Relaxed structures: F-43m GaSb(110) on Pm-3m BaSnO3(110)

1 cell of GaSb(110) on 1 of BaSnO3(110), with [1-10] along [001]; the film is strained by −4.6% and −4.6% in the plane and +3.2% along its normal. The learned potential PET-MAD placed the film on the substrate, for up to three pairs of terminations. DFT then relaxed up to 6 Å on each side of the interface, with the rest of the substrate held and the rest of the film rigid, and the same atoms of each slab alone.

The interface (7 Ba, 11 Ga, 21 O, 11 Sb and 7 Sn atoms), relaxed in r2SCAN+rVV10:
57
Lattice="4.1233 0 0 0 5.8312 0 0 0 57.6" pbc="T T F"
O 2.063 4.471 6.654
Ba 0.001 5.684 7.662
O 0.001 2.621 7.806
Sn 2.063 2.974 7.903
O 2.062 1.304 9.101
O 2.058 4.23 9.474
O 4.123 0.017 10.733
Sn 2.061 5.826 10.737
Ba 4.121 2.889 10.784
O 2.062 1.458 12.206
O 2.062 4.373 12.206
Ba 0 0 13.664
O 0 2.916 13.664
Sn 2.062 2.916 13.664
O 2.062 1.458 15.121
O 2.062 4.373 15.121
O 0 0 16.579
Sn 2.062 0 16.579
Ba 0 2.916 16.579
O 2.062 1.458 18.037
O 2.062 4.373 18.037
Ba 0 0 19.495
O 0 2.916 19.495
Sn 2.062 2.916 19.495
O 2.062 1.458 20.953
O 2.062 4.373 20.953
O 0 0.013 22.422
Ba 4.123 2.901 22.372
Sn 2.061 5.822 22.41
O 2.061 4.306 23.788
O 2.061 1.301 24.035
O 4.122 2.834 25.159
Sn 2.061 2.933 25.265
Ba 0 5.706 25.375
O 2.063 4.388 26.674
Sb 0.007 1.912 28.268
Ga 2.068 3.514 28.38
Ga 0.007 0.697 30.565
Sb 2.069 4.974 30.569
Sb 0.007 2.042 32.816
Ga 2.068 3.583 32.784
Ga 0.007 0.66 35.032
Sb 2.068 4.953 35.032
Sb 0.006 2.038 37.26
Ga 2.069 3.576 37.261
Ga 0.007 0.66 39.49
Sb 2.068 4.953 39.489
Sb 0.006 2.038 41.718
Ga 2.069 3.576 41.718
Ga 0.007 0.66 43.947
Sb 2.068 4.953 43.947
Ga 2.068 3.552 46.141
Sb 0.006 2.006 46.212
Sb 2.066 4.953 48.346
Ga 0.004 0.687 48.535
Ga 2.062 3.079 50.129
Sb 0.001 1.78 50.966

The strained slab of F-43m GaSb(110) alone (11 Ga and 11 Sb atoms), relaxed in r2SCAN+rVV10:
22
Lattice="4.1233 0 0 0 5.8312 0 0 0 36" pbc="T T F"
Sb 0.003 1.751 6.508
Ga 2.065 3.059 7.341
Ga 0.003 0.665 8.949
Sb 2.065 4.929 9.137
Sb 0.004 1.976 11.266
Ga 2.066 3.522 11.347
Ga 0.005 0.63 13.54
Sb 2.066 4.924 13.54
Sb 0.004 2.008 15.769
Ga 2.067 3.546 15.769
Ga 0.005 0.63 17.998
Sb 2.066 4.924 17.997
Sb 0.004 2.008 20.226
Ga 2.067 3.546 20.227
Ga 0.005 0.63 22.456
Sb 2.066 4.924 22.455
Ga 2.066 3.523 24.649
Sb 0.003 1.977 24.72
Sb 2.063 4.923 26.854
Ga 0.002 0.658 27.043
Ga 2.06 3.049 28.637
Sb 4.122 1.75 29.474
